Relaxed crystal structures

PbAc4Te3 (I4/mmm), relaxed in r2SCAN+rVV10:
{"group": "I4/mmm", "cell": {"a": 6.724, "c": 13.493}, "sites": [["Pb", "2a", 0, 0, 0], ["Ac", "4c", 0, 0.5, 0], ["Ac", "4e", 0, 0, 0.2461], ["Te", "2b", 0, 0, 0.5], ["Te", "4d", 0, 0.5, 0.25]]}

TlAc4Te3 (I4/mmm), relaxed in r2SCAN+rVV10:
{"group": "I4/mmm", "cell": {"a": 6.71, "c": 13.48}, "sites": [["Tl", "2a", 0, 0, 0], ["Ac", "4c", 0, 0.5, 0], ["Ac", "4e", 0, 0, 0.2453], ["Te", "2b", 0, 0, 0.5], ["Te", "4d", 0, 0.5, 0.25]]}

AcTe (Fm-3m), relaxed in LDA:
{"group": "Fm-3m", "cell": {"a": 6.556}, "sites": [["Ac", "4a", 0, 0, 0], ["Te", "4b", 0.5, 0.5, 0.5]]}
